Relaxed structures: Pc Ag2ZnSiS4(010) on R-3 YI3(0001)

2 cells of Ag2ZnSiS4(010) on 2 of YI3(0001), with [101] along [1-210]; the film is strained by +1.6% and −4.5% in the plane and +2.0% along its normal. The learned potential PET-MAD placed the film on the substrate, for up to three pairs of terminations. DFT then relaxed up to 6 Å on each side of the interface, with the rest of the substrate held and the rest of the film rigid, and the same atoms of each slab alone.

The interface (24 Ag, 36 I, 48 S, 12 Si, 12 Y and 12 Zn atoms), relaxed in r2SCAN+rVV10:
144
Lattice="7.5077 0 0 0 13.0037 0 0 0 51.84" pbc="T T F"
I 6.333 2.163 6.579
I 2.461 4.402 6.581
I 6.213 6.431 6.584
I 2.579 8.665 6.579
I 6.215 10.904 6.581
I 2.459 12.933 6.584
Y 7.501 4.33 8.334
Y 3.748 6.497 8.341
Y 3.747 10.832 8.334
Y 7.502 12.999 8.341
I 1.173 2.166 10.089
I 5.04 4.397 10.091
I 1.287 6.433 10.091
I 4.927 8.668 10.089
I 1.286 10.899 10.091
I 5.041 12.934 10.091
I 2.575 0.005 13.542
I 6.215 2.228 13.542
I 2.471 4.269 13.542
I 6.329 6.507 13.542
I 2.461 8.73 13.542
I 6.225 10.771 13.542
Y 3.754 2.167 15.305
Y 0 4.335 15.287
Y 0 8.669 15.305
Y 3.754 10.836 15.287
I 1.283 2.233 17.05
I 5.046 4.274 17.05
I 1.178 6.496 17.05
I 5.037 8.735 17.05
I 1.293 10.776 17.05
I 4.932 12.998 17.05
I 2.498 0.064 20.508
I 6.259 2.084 20.502
I 2.593 4.333 20.525
I 6.218 6.576 20.475
I 2.502 8.593 20.493
I 6.301 10.851 20.526
Y 0.014 8.663 22.221
Y 3.794 2.166 22.256
Y 3.783 6.502 22.269
Y 0.039 12.996 22.267
I 1.251 10.795 23.916
I 5.043 4.325 23.953
I 1.309 6.577 23.971
I 5.101 0.106 24.069
I 1.357 2.072 24.051
I 5.107 8.548 24.119
S 2.994 5.113 27
S 3.043 11.649 27.008
S 7.063 5.47 27.202
S 7.096 11.991 27.189
Ag 3.214 0.942 27.706
Ag 3.241 7.415 27.684
S 1.273 8.987 27.828
S 1.257 2.487 27.949
Zn 7.012 1.07 28.006
Zn 7.018 7.579 27.969
Si 1.302 4.65 28.121
Si 1.335 11.147 28.09
Ag 5.006 4.679 28.43
Ag 5.056 11.171 28.43
S 5.141 2.134 28.717
S 5.147 8.63 28.71
Ag 1.302 1.296 30.233
S 1.291 5.313 30.183
Ag 1.32 7.855 30.155
S 1.299 11.765 30.169
Si 4.993 1.398 30.72
Si 5.003 7.894 30.715
S 4.923 12.274 30.75
S 4.921 5.767 30.751
Zn 3.056 4.622 31.503
Zn 3.068 11.115 31.505
S 3.252 2.267 31.569
Ag 6.903 4.462 31.615
S 3.258 8.762 31.56
Ag 6.895 10.959 31.618
S 6.774 1.991 31.737
S 6.787 8.484 31.726
S 2.998 5.246 33.771
S 2.998 11.748 33.771
Ag 3.178 1.226 33.891
S 7.082 5.514 33.931
Ag 3.178 7.728 33.891
S 7.082 12.016 33.931
Zn 6.87 1.343 33.984
Zn 6.87 7.845 33.984
S 1.19 2.496 34.793
Si 1.267 4.621 34.846
S 1.19 8.998 34.793
Si 1.267 11.123 34.846
Ag 5.064 4.574 35.118
Ag 5.064 11.076 35.118
S 5.098 2.059 35.299
S 5.098 8.561 35.299
S 1.349 5.31 36.863
S 1.349 11.812 36.863
Ag 1.304 1.323 37.05
Ag 1.304 7.824 37.05
Si 5.021 1.37 37.315
Si 5.021 7.872 37.315
S 4.945 5.747 37.372
S 4.945 12.249 37.372
S 3.327 2.263 38.228
Zn 3.118 4.594 38.181
S 3.327 8.765 38.228
Zn 3.118 11.096 38.181
Ag 6.936 4.472 38.266
Ag 6.936 10.973 38.266
S 6.749 1.992 38.394
S 6.749 8.494 38.394
S 3.038 5.241 40.425
S 3.038 11.743 40.425
Ag 3.18 1.224 40.555
S 7.019 5.537 40.58
Ag 3.18 7.726 40.555
S 7.019 12.039 40.58
Zn 6.811 1.384 40.665
Zn 6.811 7.886 40.665
S 1.179 2.528 41.392
Si 1.248 4.655 41.428
S 1.179 9.029 41.392
Si 1.248 11.157 41.428
S 5.061 2.04 42.026
Ag 5.078 4.595 41.975
S 5.061 8.542 42.026
Ag 5.078 11.097 41.975
S 1.4 5.418 43.419
S 1.4 11.92 43.419
Ag 1.175 1.504 43.746
Ag 1.175 8.005 43.746
Si 5.05 1.399 44.108
Si 5.05 7.9 44.108
Zn 3.254 4.336 44.161
Zn 3.254 10.838 44.161
S 5.019 5.742 44.304
S 5.019 12.244 44.304
Ag 7.014 4.143 44.378
Ag 7.014 10.645 44.378
S 3.292 2.248 44.969
S 3.292 8.75 44.969
S 6.713 1.908 45.253
S 6.713 8.41 45.253

The strained slab of Pc Ag2ZnSiS4(010) alone (24 Ag, 48 S, 12 Si and 12 Zn atoms), relaxed in r2SCAN+rVV10:
96
Lattice="7.5077 0 0 0 13.0037 0 0 0 32" pbc="T T F"
S 2.98 5.148 6.85
S 2.981 11.65 6.85
S 7.054 5.486 7.105
S 7.055 11.99 7.106
Ag 3.244 0.887 7.708
Ag 3.241 7.389 7.708
S 1.274 2.484 7.793
S 1.271 8.986 7.79
Zn 7.022 1.075 7.929
Zn 7.021 7.574 7.929
Si 1.305 4.649 7.987
Si 1.307 11.15 7.986
Ag 4.965 4.715 8.325
Ag 4.968 11.215 8.324
S 5.151 2.153 8.642
S 5.151 8.654 8.642
Ag 1.311 1.333 10.117
S 1.313 5.293 10.064
Ag 1.312 7.837 10.115
S 1.312 11.793 10.064
Si 5.003 1.403 10.639
Si 5.003 7.904 10.639
S 4.937 5.773 10.667
S 4.936 12.275 10.666
Zn 3.069 4.621 11.414
Zn 3.069 11.123 11.414
S 3.258 2.266 11.487
Ag 6.931 4.47 11.521
S 3.258 8.768 11.487
Ag 6.928 10.972 11.521
S 6.786 1.994 11.652
S 6.786 8.495 11.652
S 3.007 5.237 13.687
S 3.007 11.739 13.687
Ag 3.187 1.217 13.807
S 7.091 5.505 13.846
Ag 3.187 7.719 13.807
S 7.091 12.007 13.846
Zn 6.878 1.334 13.9
Zn 6.878 7.836 13.9
S 1.199 2.488 14.709
S 1.199 8.989 14.709
Si 1.276 4.612 14.762
Si 1.276 11.114 14.762
Ag 5.073 4.566 15.034
Ag 5.073 11.068 15.034
S 5.107 2.05 15.215
S 5.107 8.552 15.215
S 1.358 5.301 16.779
S 1.358 11.803 16.779
Ag 1.313 1.314 16.966
Ag 1.313 7.816 16.966
Si 5.03 1.361 17.231
Si 5.03 7.863 17.231
S 4.954 5.739 17.288
S 4.954 12.24 17.288
S 3.336 2.254 18.144
Zn 3.127 4.585 18.097
S 3.336 8.756 18.144
Zn 3.127 11.087 18.097
Ag 6.945 4.463 18.182
Ag 6.945 10.965 18.182
S 6.758 1.983 18.31
S 6.758 8.485 18.31
S 3.047 5.233 20.341
S 3.047 11.734 20.341
Ag 3.189 1.216 20.471
S 7.028 5.528 20.496
Ag 3.189 7.717 20.471
S 7.028 12.03 20.496
Zn 6.82 1.375 20.581
Zn 6.82 7.877 20.581
S 1.188 2.519 21.308
Si 1.257 4.647 21.344
S 1.188 9.021 21.308
Si 1.257 11.149 21.344
S 5.069 2.031 21.942
Ag 5.087 4.586 21.891
S 5.069 8.533 21.942
Ag 5.087 11.088 21.891
S 1.409 5.409 23.335
S 1.409 11.911 23.335
Ag 1.184 1.495 23.662
Ag 1.184 7.997 23.662
Si 5.059 1.39 24.024
Si 5.059 7.892 24.024
Zn 3.263 4.327 24.077
Zn 3.263 10.829 24.077
S 5.027 5.733 24.22
S 5.027 12.235 24.22
Ag 7.023 4.135 24.294
Ag 7.023 10.636 24.294
S 3.301 2.239 24.885
S 3.301 8.741 24.885
S 6.722 1.899 25.169
S 6.722 8.401 25.169
